Relaxed surfaces of Ta12Ge2C11 (P-3m1)

Miller indices refer to the conventional cell with roughly a = 3.2 Å, c = 34.5 Å. A slab's termination, or an adsorbate's site, needn't be the most stable one. Unless it was free, the lattice is the bulk crystal's, which may come from another functional.

A (0001) slab (11 C, 2 Ge and 12 Ta atoms), relaxed in r2SCAN:
25
Lattice="3.1622 0 0 -1.5811 2.7386 0 0 0 46.997" pbc="T T F"
Ge 0 0 7.153
Ta 0 1.826 9.432
C 1.581 0.913 10.604
Ta 0 0 11.893
C 0 1.826 13.199
Ta 1.581 0.913 14.527
C 0 0 15.777
Ta 0 1.826 17.047
C 1.581 0.913 18.359
Ta 0 0 19.654
C 0 1.826 20.925
Ta 1.581 0.913 22.202
C 0 0 23.499
Ta 0 1.826 24.795
C 1.581 0.913 26.072
Ta 0 0 27.343
C 0 1.826 28.638
Ta 1.581 0.913 29.95
C 0 0 31.22
Ta 0 1.826 32.47
C 1.581 0.913 33.798
Ta 0 0 35.104
C 0 1.826 36.393
Ta 1.581 0.913 37.565
Ge 0 0 39.844

A (01-19) slab (55 C, 10 Ge and 60 Ta atoms), relaxed in r2SCAN with the first 27 atoms held:
125
Lattice="3.1622 0 0 -1.5811 42.4125 0 0 0 24.6378" pbc="T T F"
Ge 0 18.212 10.502
Ge 0 16.243 11.907
Ta 1.581 1.536 12.315
C 0 3.125 12.302
Ta 1.581 4.71 12.291
C 0 6.276 12.294
Ta 1.581 7.839 12.3
C 0 9.432 12.284
Ta 1.581 11.023 12.27
C 0 12.597 12.268
Ta 1.581 14.077 12.332
Ta 0 21.969 12.305
Ta 0 28.208 12.337
C 1.581 29.77 12.343
Ta 0 31.337 12.346
C 1.581 32.922 12.336
Ta 0 34.511 12.323
C 1.581 36.077 12.327
Ta 0 37.643 12.33
C 1.581 39.23 12.319
Ta 0 40.817 12.307
C 1.581 42.382 12.311
C 1.581 23.449 12.37
Ta 0 25.023 12.368
C 1.581 26.615 12.353
Ge 1.581 19.803 12.73
Ge 1.581 17.835 14.136
Ge 0.004 12.991 7.104
C 0 3.083 7.779
C 0 6.227 7.767
C 0 9.362 7.756
C 1.581 20.332 7.823
C 1.581 26.616 7.82
C 1.581 29.78 7.81
C 1.581 32.913 7.808
C 1.581 36.071 7.796
C 1.581 39.208 7.789
C 1.581 42.364 7.78
Ta 1.582 10.8 7.935
C 1.581 23.493 7.856
Ta 1.581 1.517 7.975
Ta 1.581 4.673 7.974
Ta 1.581 7.772 7.971
Ta 0 18.907 8.012
Ta 0.001 25.068 8.019
Ta 0 28.203 8.019
Ta 0 31.35 8.005
Ta 0 34.493 8.003
Ta 0 37.641 7.99
Ta 0 40.782 7.987
Ge 1.581 16.737 8.092
Ta 0 21.934 8.06
Ge 1.58 14.434 9.014
C 1.581 10.991 10.049
C 1.581 1.53 10.071
Ta 0 3.125 10.084
C 1.581 4.676 10.077
Ta 0 6.223 10.077
C 1.581 7.824 10.067
Ta 0 9.416 10.084
Ta 0 12.507 10.071
Ta 1.582 20.408 10.13
C 0 25.053 10.107
Ta 1.581 26.67 10.124
C 0 28.206 10.122
Ta 1.581 29.744 10.113
C 0 31.348 10.098
Ta 1.581 32.95 10.114
C 0 34.5 10.106
Ta 1.581 36.052 10.098
C 0 37.644 10.087
Ta 1.581 39.238 10.099
C 0 40.795 10.088
Ta 1.581 42.35 10.081
C 0 21.91 10.162
Ta 1.581 23.469 10.171
C 1.581 1.547 14.532
Ta 0 3.097 14.523
C 1.581 4.699 14.54
Ta 0 6.303 14.525
C 1.581 7.841 14.515
Ta 0 9.377 14.513
C 1.581 10.993 14.53
Ta 0 12.578 14.467
C 1.581 14.136 14.476
Ta 0 15.638 14.507
C 0 37.664 14.55
Ta 1.581 39.222 14.539
Ta -1.581 42.408 14.539
Ta 1.581 23.539 14.567
C 0 25.056 14.589
Ta 1.581 26.63 14.554
C 0 28.222 14.571
Ta 1.581 29.824 14.561
C 0 31.371 14.561
Ta 1.581 32.922 14.554
C 0 34.516 14.567
Ta 1.581 36.109 14.556
C 0 40.816 14.551
Ge 0.001 21.613 15.624
Ge 0 19.31 16.546
Ta 1.581 1.553 16.635
Ta 1.581 4.697 16.633
Ta 1.581 7.843 16.619
Ta 1.581 10.979 16.619
Ta 1.581 14.113 16.577
Ta 1.582 17.14 16.626
Ta 0 40.818 16.648
Ta -0.001 25.247 16.703
Ta 0 28.274 16.667
Ta 0.001 31.373 16.664
Ta 0 34.529 16.663
Ta 0 37.678 16.651
C 0 3.133 16.83
C 0 6.267 16.828
C 0 9.431 16.818
C 0 12.554 16.782
C 0 15.714 16.814
C 1.581 39.251 16.849
C 1.581 42.389 16.841
C 1.581 26.685 16.882
C 1.581 29.819 16.871
C 1.581 32.964 16.858
C 1.581 36.096 16.858
Ge 1.577 23.056 17.534
